Relaxed structures from a DFT study of interstitial H near the interface of nitrided SiO2 on 4H-SiC(11-20)

They can include metastable forms and reference structures, such as a clean host or a free molecule. Learned potentials proposed many of the starting structures, and made any amorphous part.

A periodic cell (C68H5N12O60Si107, charge -1), relaxed in r2SCAN:
252
Lattice="10.6618 0 0 0 10.0772 0 0.2082 1.0451 27.3764" pbc="T T T"
C 2.671 2.1 0.533
Si 2.608 0.183 0.588
Si 0.936 2.868 0.623
Si 7.991 0.417 0.727
Si 6.202 2.859 0.74
Si 4.566 5.255 0.727
Si 9.943 5.38 0.682
Si 6.178 7.813 0.707
C 6.29 9.684 0.702
H 4.466 3.39 0.787
Si 0.917 7.84 0.766
N 0.981 9.597 0.844
N 7.831 2.157 0.906
N 0.864 4.64 0.852
N 6.231 4.632 0.872
N 4.613 7.04 0.894
N 9.992 7.132 0.895
C 0.023 2.128 2.129
Si 3.608 2.771 2.116
C 8.924 4.667 2.123
C 3.603 9.656 2.119
Si 0.059 0.241 2.161
Si 5.365 0.254 2.202
Si 8.89 2.775 2.161
C 3.551 4.682 2.229
Si 1.806 5.279 2.2
Si 7.154 5.285 2.18
C 1.857 7.159 2.212
C 7.194 7.174 2.152
Si 3.638 7.75 2.188
Si 8.963 7.801 2.173
C 8.947 9.702 2.153
C 5.362 2.109 2.263
Si 2.712 0.234 3.691
Si 8.058 0.248 3.726
C 2.695 2.128 3.702
Si 0.921 2.75 3.703
Si 6.264 2.759 3.748
C 0.919 4.646 3.747
C 6.271 4.658 3.749
Si 4.477 5.281 3.742
Si 9.811 5.281 3.716
C 9.82 7.185 3.745
Si 0.948 7.799 3.741
Si 6.289 7.795 3.726
C 0.929 9.69 3.735
C 6.28 9.679 3.733
C 8.058 2.15 3.752
C 4.509 7.181 3.761
Si 3.589 2.75 5.245
Si 0.053 0.243 5.27
Si 5.385 0.24 5.261
C 0.045 2.135 5.27
C 5.373 2.135 5.287
Si 8.934 2.761 5.277
C 3.596 4.642 5.284
C 8.928 4.651 5.27
Si 1.819 5.273 5.271
Si 7.152 5.279 5.275
C 1.833 7.172 5.281
C 7.168 7.173 5.275
Si 3.612 7.801 5.275
Si 8.94 7.8 5.275
C 3.604 9.689 5.258
C 8.938 9.689 5.275
C 2.711 2.136 6.813
C 8.041 2.138 6.825
Si 0.935 2.757 6.803
Si 6.261 2.761 6.811
C 0.934 4.647 6.819
C 6.265 4.65 6.822
Si 4.487 5.276 6.811
Si 9.822 5.28 6.804
C 4.495 7.174 6.823
C 9.829 7.175 6.817
Si 0.944 7.798 6.809
Si 6.272 7.799 6.802
C 0.94 9.687 6.822
C 6.27 9.687 6.81
Si 2.716 10.32 6.8
Si 8.047 10.321 6.808
Si 3.598 2.76 8.35
Si 1.824 5.278 8.347
Si 7.157 5.282 8.347
C 1.833 7.174 8.349
C 7.165 7.176 8.343
Si 8.941 7.798 8.345
Si 5.381 10.321 8.339
C 5.374 2.138 8.352
C 10.708 2.134 8.354
Si 8.931 2.758 8.356
C 3.6 4.649 8.357
C 8.932 4.648 8.353
Si 3.609 7.8 8.352
C 3.603 9.69 8.354
C 8.938 9.687 8.355
Si 10.715 10.318 8.359
C 2.707 2.136 9.907
C 8.038 2.137 9.906
Si 0.927 2.754 9.892
Si 6.26 2.764 9.881
C 0.933 4.644 9.891
C 6.268 4.653 9.892
Si 4.493 5.282 9.885
Si 9.818 5.275 9.888
C 4.505 7.179 9.898
C 9.834 7.171 9.884
Si 0.951 7.795 9.88
Si 6.282 7.802 9.874
C 0.943 9.685 9.918
C 6.274 9.69 9.876
Si 2.719 10.317 9.897
Si 8.052 10.319 9.889
C 5.378 2.149 11.419
C 10.7 2.13 11.436
Si 3.588 2.766 11.445
C 8.92 4.642 11.44
C 3.615 4.658 11.429
Si 1.829 5.269 11.418
Si 7.146 5.287 11.425
C 1.845 7.176 11.409
C 7.174 7.184 11.41
Si 3.627 7.801 11.438
Si 8.961 7.8 11.415
C 3.607 9.698 11.45
C 8.937 9.692 11.437
Si 5.395 10.324 11.403
Si 8.916 2.747 11.452
Si 10.714 10.31 11.466
Si 9.841 5.284 12.948
C 6.29 9.694 12.947
C 2.663 2.146 13.034
C 8.016 2.127 13.036
Si 0.887 2.723 13.001
Si 6.246 2.772 12.972
C 0.928 4.627 12.969
C 6.262 4.662 13.009
Si 4.477 5.291 12.987
C 4.55 7.174 13.009
C 9.885 7.172 12.951
Si 0.993 7.79 12.964
Si 6.317 7.799 12.965
Si 2.703 10.338 12.997
Si 8.068 10.299 13.002
C 0.948 9.678 13.075
N 2.01 7.108 14.234
N 10.572 2.008 14.32
N 5.221 2.144 14.254
N 3.489 4.628 14.306
N 7.32 7.14 14.27
N 9.008 9.581 14.345
Si 1.878 5.372 14.401
Si 8.935 7.819 14.428
Si 5.346 10.457 14.364
Si 8.988 2.767 14.529
Si 3.639 2.875 14.461
C 8.995 4.67 14.539
Si 7.238 5.38 14.453
Si 3.587 7.822 14.472
C 3.648 9.688 14.477
Si 10.598 10.332 14.56
H 3.138 10.043 15.383
O 6.348 10.114 15.576
O 0.916 5.156 15.722
O 9.642 7.113 15.741
H 8.411 2.275 15.8
O 6.459 4.926 15.797
Si 9.976 5.501 15.909
O 4.175 7.321 15.903
O 3.138 2.525 15.991
O 0.44 9.912 16.084
O 4.154 4.683 17.121
Si 5.738 5.047 17.219
Si 6.397 10.014 17.157
Si 3.332 3.323 17.408
O 9.537 5.059 17.404
Si 4.639 7.593 17.425
O 5.139 9.117 17.619
O 7.777 9.335 17.583
Si 0.54 9.974 17.718
O 6.413 1.411 17.765
O 5.845 6.564 17.753
O 1.902 3.585 18.082
O 0.421 1.44 18.152
O 6.407 3.996 18.24
O 1.961 9.416 18.254
O 4.221 2.5 18.497
O 3.435 7.327 18.467
O 10.082 9.149 18.566
Si 5.829 2.562 18.709
Si 0.958 2.672 19.033
Si 9.873 5.025 18.986
Si 8.528 9.282 19.008
O 0.436 6.043 19.311
Si 2.751 8.502 19.343
O 10.318 3.538 19.436
O 7.891 8.021 19.789
O 8.616 5.494 19.902
O 8.265 10.592 19.934
O 3.945 9.317 20.056
O 6.306 2.328 20.215
O 1.83 2.206 20.304
O 1.789 7.902 20.499
Si 0.661 6.78 20.745
Si 8.432 6.865 20.772
Si 7.209 1.207 20.963
O 9.902 7.406 21.222
O 6.149 10.145 21.444
Si 4.561 9.78 21.476
O 3.754 1.047 21.83
Si 2.369 1.865 21.782
O 1.035 5.701 21.894
O 7.462 6.632 22.026
O 8.06 1.966 22.11
O 1.187 1.001 22.483
O 4.309 8.581 22.523
O 9.697 4.103 22.637
O 2.693 3.178 22.667
O 7.013 4.226 22.913
Si 8.332 3.28 23.037
Si 0.193 5.141 23.173
Si 6.835 5.797 23.29
O 5.299 6.308 23.534
Si 4.936 7.882 23.842
O 10.173 6.355 23.962
O 6.392 8.527 24.052
Si 1.03 10.867 24.085
Si 2.365 3.412 24.249
O 1.221 4.545 24.249
O 10.138 10.746 24.435
O 1.899 9.592 24.517
O 8.578 2.796 24.564
O 7.689 5.982 24.658
O 1.666 2.071 24.837
O 8.886 8.258 25.027
O 7.564 10.523 24.983
O 3.632 3.77 25.137
Si 9.096 6.659 25.112
O 3.998 8.243 25.115
Si 8.887 1.342 25.196
Si 7.432 8.937 25.193
Si 2.836 9.172 25.771
O 9.534 6.125 26.571
O 6.917 8.406 26.618
O 3.375 10.484 26.612
O 5.707 3.425 26.68
Si 4.134 4.064 26.687
O 4.11 5.76 26.685
O 9.151 1.312 26.779
H 0.356 3.639 26.781
O 1.862 8.364 26.782
H 5.951 11.09 27.197

A periodic cell (C68H5N12O60Si107, charge -1), relaxed in r2SCAN:
252
Lattice="10.6618 0 0 0 10.0772 0 0.2082 1.0451 27.3764" pbc="T T T"
Si 2.632 0.172 0.621
C 2.721 2.123 0.582
Si 7.986 0.442 0.737
Si 0.945 2.872 0.655
Si 9.96 5.394 0.673
Si 6.178 7.823 0.717
C 6.279 9.697 0.729
N 6.233 4.683 0.818
Si 4.615 5.274 0.772
Si 0.928 7.845 0.782
N 7.866 2.154 0.9
N 0.878 4.638 0.856
N 4.6 7.046 0.906
N 10.006 7.142 0.911
N 0.999 9.606 0.862
H 5.789 2.412 1.497
Si 8.877 2.763 2.148
C 8.927 4.665 2.103
Si 7.143 5.268 2.149
Si 0.058 0.241 2.177
Si 5.355 0.23 2.235
C 0.035 2.127 2.152
Si 3.562 2.733 2.222
C 3.585 4.63 2.222
Si 1.822 5.262 2.202
C 1.863 7.142 2.228
C 7.196 7.173 2.16
Si 3.633 7.74 2.211
Si 8.964 7.803 2.183
C 3.597 9.635 2.151
C 8.95 9.7 2.16
C 5.27 2.074 2.378
Si 2.704 0.21 3.719
Si 8.057 0.242 3.731
Si 0.903 2.744 3.729
C 6.28 4.646 3.745
Si 9.809 5.274 3.708
Si 6.295 7.782 3.734
C 2.669 2.109 3.752
C 8.052 2.143 3.757
Si 6.265 2.756 3.776
C 0.926 4.638 3.751
Si 4.493 5.259 3.754
C 4.51 7.161 3.773
C 9.819 7.175 3.754
Si 0.944 7.784 3.755
C 0.924 9.676 3.75
C 6.28 9.664 3.755
Si 0.048 0.231 5.284
Si 5.388 0.23 5.28
C 5.374 2.125 5.316
C 10.697 2.125 5.289
Si 3.593 2.74 5.28
Si 8.926 2.752 5.285
C 3.598 4.631 5.294
C 8.933 4.641 5.27
Si 1.819 5.263 5.28
Si 7.157 5.268 5.275
C 1.834 7.161 5.294
C 7.169 7.161 5.285
Si 3.614 7.786 5.288
Si 8.94 7.79 5.284
C 3.605 9.676 5.276
C 8.934 9.679 5.285
C 2.707 2.124 6.833
C 8.04 2.129 6.838
Si 0.931 2.748 6.817
Si 6.262 2.752 6.831
C 0.935 4.637 6.827
C 6.269 4.641 6.828
Si 4.491 5.267 6.821
Si 9.823 5.271 6.807
C 4.498 7.164 6.835
C 9.83 7.166 6.826
Si 0.944 7.788 6.82
Si 6.275 7.788 6.812
C 0.939 9.677 6.834
C 6.271 9.676 6.825
Si 2.715 10.308 6.816
Si 8.047 10.312 6.818
C 5.374 2.129 8.37
C 10.707 2.125 8.367
Si 3.598 2.751 8.366
Si 8.93 2.75 8.366
C 3.601 4.64 8.366
C 8.934 4.639 8.358
Si 1.825 5.27 8.355
Si 7.159 5.274 8.354
C 1.834 7.165 8.359
C 7.167 7.167 8.353
Si 3.61 7.791 8.363
Si 8.942 7.79 8.353
C 3.604 9.681 8.367
C 8.939 9.679 8.365
Si 5.382 10.312 8.352
Si 10.714 10.309 8.37
C 2.706 2.128 9.92
C 8.038 2.129 9.916
Si 0.927 2.747 9.902
Si 6.261 2.756 9.893
C 0.935 4.636 9.899
C 6.27 4.645 9.9
Si 4.495 5.274 9.893
Si 9.82 5.268 9.893
C 4.507 7.171 9.908
C 9.836 7.163 9.892
Si 0.953 7.787 9.889
Si 6.284 7.794 9.883
C 0.943 9.677 9.927
C 6.275 9.681 9.886
Si 2.719 10.309 9.909
Si 8.052 10.312 9.899
C 5.378 2.142 11.43
C 10.7 2.123 11.445
C 8.921 4.635 11.445
C 3.617 4.652 11.437
Si 1.831 5.262 11.424
Si 7.149 5.28 11.432
C 1.848 7.169 11.417
C 7.176 7.177 11.418
Si 3.629 7.794 11.447
Si 8.963 7.793 11.423
C 8.938 9.685 11.445
Si 5.396 10.317 11.412
Si 8.916 2.74 11.461
Si 3.589 2.759 11.456
C 3.608 9.691 11.46
Si 10.715 10.303 11.474
C 2.663 2.14 13.043
C 8.016 2.12 13.045
Si 0.888 2.717 13.009
Si 6.247 2.766 12.981
C 0.93 4.621 12.975
C 6.264 4.656 13.016
Si 4.48 5.285 12.994
Si 9.843 5.278 12.951
C 4.553 7.168 13.019
C 9.888 7.166 12.958
Si 0.995 7.784 12.971
Si 6.318 7.793 12.973
C 6.291 9.688 12.953
Si 2.703 10.333 13.004
Si 8.068 10.293 13.01
C 0.949 9.672 13.08
N 2.014 7.103 14.242
N 10.573 2.002 14.327
N 5.221 2.14 14.263
N 3.492 4.623 14.313
N 7.323 7.135 14.277
Si 1.882 5.367 14.405
Si 8.937 7.812 14.435
N 9.01 9.574 14.352
Si 5.344 10.453 14.368
Si 8.989 2.761 14.536
Si 3.638 2.871 14.469
C 8.996 4.663 14.539
Si 7.241 5.376 14.459
Si 3.59 7.819 14.48
C 3.647 9.685 14.483
Si 10.599 10.326 14.562
H 3.139 10.039 15.39
O 6.347 10.11 15.577
O 0.921 5.148 15.724
O 9.644 7.103 15.748
H 8.412 2.272 15.808
O 6.459 4.927 15.804
Si 9.98 5.491 15.905
O 4.183 7.331 15.914
O 3.136 2.526 16
O 0.449 9.902 16.081
O 4.152 4.688 17.125
Si 5.737 5.051 17.224
Si 6.411 10.026 17.157
Si 3.331 3.328 17.414
O 9.544 5.027 17.392
Si 4.648 7.602 17.436
O 5.167 9.119 17.639
O 7.811 9.377 17.563
Si 0.551 9.986 17.712
O 6.41 1.425 17.759
O 5.846 6.565 17.764
O 0.409 1.458 18.121
O 1.904 3.592 18.094
O 6.403 4.002 18.247
O 1.98 9.453 18.252
O 4.218 2.505 18.503
O 3.437 7.348 18.473
O 10.102 9.161 18.573
Si 5.826 2.568 18.71
Si 0.954 2.668 19.027
Si 9.875 5.017 18.972
Si 8.543 9.301 18.996
O 0.429 6.049 19.292
Si 2.752 8.527 19.343
O 10.325 3.539 19.45
O 7.892 8.028 19.738
O 8.601 5.488 19.857
O 8.271 10.597 19.938
O 3.947 9.327 20.073
O 6.301 2.33 20.215
O 1.818 2.16 20.287
O 1.762 7.933 20.477
Si 0.649 6.796 20.72
Si 8.407 6.86 20.718
Si 7.217 1.222 20.965
O 9.874 7.387 21.201
Si 4.571 9.794 21.49
O 6.158 10.162 21.459
O 3.76 1.062 21.84
Si 2.354 1.842 21.77
O 1.055 5.73 21.872
O 7.384 6.623 21.925
O 8.077 2.01 22.087
O 1.188 0.961 22.477
O 4.307 8.6 22.542
O 2.638 3.174 22.643
O 9.665 4.209 22.623
Si 8.346 3.314 23.032
O 7.007 4.237 22.951
Si 0.192 5.211 23.154
Si 6.846 5.828 23.25
O 5.311 6.323 23.553
O 10.263 6.475 23.942
Si 4.948 7.897 23.853
O 6.4 8.553 24.044
Si 1.027 10.837 24.08
Si 2.298 3.406 24.217
O 1.181 4.557 24.234
O 10.142 10.691 24.438
O 8.671 2.781 24.523
O 7.777 6.116 24.528
O 1.936 9.595 24.526
O 1.622 2.068 24.822
O 7.544 10.564 24.952
O 3.566 3.762 25.114
Si 9.16 6.748 25.079
O 4.016 8.23 25.142
O 8.906 8.341 25.061
Si 8.903 1.328 25.184
Si 7.428 8.978 25.193
Si 2.858 9.177 25.789
O 9.623 6.199 26.527
Si 4.072 3.988 26.645
O 6.892 8.447 26.61
O 3.39 10.496 26.628
O 9.129 1.274 26.771
O 5.593 3.471 26.825
H 0.403 3.607 26.798
O 1.878 8.375 26.797
O 4.093 5.624 26.852
Si 7.105 4.358 27.01
H 5.937 1.046 27.235

A periodic cell (C68H5N12O60Si107, charge +1), relaxed in HSE06:
252
Lattice="10.6618 0 0 0 10.0772 0 0.2082 1.0451 27.3764" pbc="T T T"
Si 2.635 0.169 0.601
C 2.727 2.137 0.565
Si 0.948 2.888 0.644
Si 8.046 0.376 0.728
Si 4.46 5.354 0.746
Si 9.961 5.399 0.681
Si 6.202 7.823 0.719
C 6.313 9.692 0.713
Si 6.275 2.718 0.762
Si 0.946 7.85 0.782
N 7.872 2.134 0.907
N 0.878 4.65 0.865
N 4.614 7.061 0.913
N 10.021 7.142 0.913
N 1.012 9.61 0.867
N 6.11 4.536 1.067
H 5.625 4.216 1.924
C 0.046 2.133 2.14
C 8.951 4.67 2.129
C 3.619 9.667 2.135
Si 0.088 0.242 2.186
Si 5.377 0.246 2.22
C 5.346 2.135 2.249
Si 3.565 2.734 2.201
Si 8.921 2.773 2.189
C 3.569 4.652 2.219
Si 1.798 5.281 2.227
C 1.876 7.159 2.235
C 7.214 7.188 2.162
Si 3.637 7.771 2.233
Si 9.002 7.808 2.195
C 8.975 9.702 2.168
Si 7.24 5.337 2.281
Si 2.721 0.224 3.725
Si 8.078 0.247 3.746
C 2.695 2.124 3.729
Si 0.918 2.754 3.735
Si 9.833 5.289 3.749
C 6.292 9.695 3.738
C 8.07 2.152 3.752
Si 6.286 2.754 3.786
C 0.936 4.646 3.762
C 6.29 4.668 3.77
Si 4.485 5.299 3.785
C 4.522 7.188 3.773
C 9.835 7.187 3.759
Si 0.961 7.801 3.77
Si 6.302 7.809 3.755
C 0.943 9.693 3.75
Si 0.064 0.244 5.296
Si 5.396 0.242 5.287
C 0.052 2.137 5.279
C 5.382 2.138 5.291
Si 3.6 2.755 5.284
Si 8.944 2.764 5.301
C 3.606 4.646 5.292
C 8.94 4.654 5.278
Si 1.828 5.28 5.301
Si 7.169 5.289 5.319
C 1.846 7.176 5.293
C 7.179 7.18 5.281
Si 3.621 7.806 5.306
Si 8.954 7.805 5.299
C 3.617 9.693 5.268
C 8.949 9.693 5.281
C 2.718 2.138 6.819
C 8.049 2.141 6.827
Si 0.942 2.761 6.826
Si 6.273 2.764 6.834
C 0.944 4.649 6.826
C 6.274 4.653 6.832
Si 4.498 5.283 6.837
Si 9.834 5.285 6.828
C 4.508 7.178 6.83
C 9.84 7.178 6.823
Si 0.954 7.802 6.831
Si 6.282 7.804 6.824
C 0.95 9.69 6.829
C 6.28 9.692 6.814
Si 2.724 10.322 6.824
Si 8.057 10.323 6.827
C 7.176 7.178 8.345
C 5.381 2.14 8.352
C 10.715 2.136 8.355
Si 3.606 2.763 8.369
Si 8.939 2.761 8.372
C 8.941 4.65 8.356
C 3.608 4.651 8.359
Si 1.833 5.282 8.366
Si 7.168 5.286 8.369
C 1.844 7.176 8.352
Si 3.617 7.803 8.371
Si 8.95 7.801 8.361
C 3.613 9.693 8.356
C 8.947 9.69 8.356
Si 5.389 10.324 8.355
Si 10.723 10.321 8.377
C 2.713 2.138 9.906
C 8.044 2.138 9.903
Si 0.934 2.756 9.903
Si 6.268 2.766 9.891
C 0.94 4.645 9.891
C 6.275 4.655 9.893
Si 4.502 5.285 9.897
Si 9.827 5.278 9.901
C 4.515 7.181 9.898
C 9.844 7.173 9.882
Si 0.959 7.798 9.891
Si 6.29 7.804 9.884
C 0.951 9.687 9.918
C 6.282 9.692 9.875
Si 2.725 10.319 9.909
Si 8.059 10.322 9.899
C 10.705 2.13 11.43
C 5.383 2.15 11.412
C 8.925 4.643 11.437
C 3.621 4.659 11.425
Si 1.836 5.27 11.425
Si 7.154 5.289 11.435
C 1.856 7.177 11.403
C 7.183 7.185 11.404
Si 3.635 7.801 11.446
Si 8.969 7.802 11.419
C 3.616 9.698 11.446
C 8.944 9.694 11.432
Si 5.402 10.326 11.41
Si 8.922 2.748 11.458
Si 3.594 2.767 11.453
Si 10.721 10.311 11.474
Si 9.847 5.286 12.948
C 9.895 7.173 12.94
C 6.299 9.695 12.942
C 2.667 2.147 13.026
C 8.021 2.129 13.027
Si 0.891 2.722 13
Si 6.252 2.773 12.969
C 0.931 4.626 12.961
C 6.268 4.663 13.005
Si 4.483 5.292 12.988
C 4.559 7.175 13.003
Si 1.001 7.791 12.959
Si 6.324 7.8 12.964
Si 2.709 10.34 12.995
Si 8.075 10.301 13.002
C 0.954 9.68 13.067
N 5.222 2.143 14.236
N 2.021 7.106 14.214
N 10.574 2.004 14.304
N 3.49 4.627 14.292
N 7.332 7.139 14.251
N 9.015 9.58 14.33
Si 1.883 5.375 14.393
Si 8.941 7.819 14.417
Si 5.349 10.46 14.361
Si 8.995 2.77 14.522
Si 3.645 2.877 14.457
C 9.001 4.672 14.531
Si 7.246 5.384 14.453
Si 3.591 7.825 14.466
C 3.652 9.69 14.466
Si 10.6 10.332 14.555
H 3.144 10.045 15.371
O 6.341 10.123 15.578
O 0.918 5.164 15.706
O 9.647 7.115 15.723
H 8.417 2.274 15.788
O 6.464 4.944 15.794
Si 9.983 5.509 15.9
O 4.17 7.324 15.894
O 3.152 2.528 15.983
O 0.439 9.906 16.072
O 4.156 4.682 17.106
Si 5.735 5.055 17.213
Si 6.375 10.016 17.16
Si 3.337 3.325 17.401
O 9.546 5.077 17.395
Si 4.623 7.595 17.418
O 5.113 9.121 17.608
O 7.743 9.329 17.602
Si 0.524 9.973 17.707
O 6.399 1.411 17.771
O 5.827 6.569 17.753
O 0.401 1.443 18.115
O 1.902 3.575 18.069
O 6.406 4.003 18.229
O 1.934 9.418 18.27
O 4.22 2.515 18.498
O 3.414 7.329 18.452
O 10.059 9.161 18.555
Si 5.826 2.574 18.701
Si 0.939 2.667 18.996
Si 9.869 5.026 18.974
Si 8.513 9.289 19.011
O 0.431 6.034 19.323
Si 2.732 8.493 19.336
O 10.31 3.538 19.415
O 7.894 8.03 19.811
O 8.615 5.496 19.895
O 8.255 10.594 19.946
O 3.931 9.294 20.061
O 6.303 2.343 20.211
O 1.79 2.172 20.275
O 1.785 7.891 20.505
Si 0.657 6.774 20.745
Si 8.434 6.861 20.765
Si 7.193 1.215 20.952
O 9.899 7.383 21.244
O 6.129 10.162 21.447
Si 4.551 9.782 21.46
Si 2.339 1.832 21.733
O 3.727 1.036 21.822
O 1.028 5.7 21.909
O 7.468 6.616 22.033
O 8.034 1.967 22.122
O 1.172 0.969 22.468
O 4.306 8.602 22.541
O 2.646 3.157 22.622
O 9.669 4.112 22.674
Si 8.31 3.272 23.042
O 6.993 4.221 22.965
Si 0.176 5.149 23.168
Si 6.838 5.801 23.289
O 5.305 6.319 23.561
Si 4.936 7.894 23.834
O 10.189 6.355 24.002
O 6.388 8.535 24.078
Si 1.013 10.841 24.057
Si 2.306 3.38 24.179
O 1.202 4.534 24.248
O 10.126 10.715 24.431
O 1.889 9.586 24.537
O 8.559 2.768 24.573
O 7.683 5.993 24.676
O 1.642 2.052 24.814
O 3.591 3.734 25.087
Si 9.095 6.655 25.119
O 4.004 8.234 25.135
O 8.885 8.253 25.077
O 7.554 10.508 25.072
Si 8.891 1.322 25.192
Si 7.428 8.918 25.215
Si 2.845 9.182 25.764
Si 4.032 3.986 26.604
O 9.512 6.127 26.602
O 6.901 8.366 26.646
O 3.391 10.497 26.62
O 9.187 1.315 26.781
O 5.599 3.478 26.806
H 0.419 3.628 26.784
O 4.123 5.625 26.814
O 1.907 8.376 26.814
H 5.985 11.07 27.191
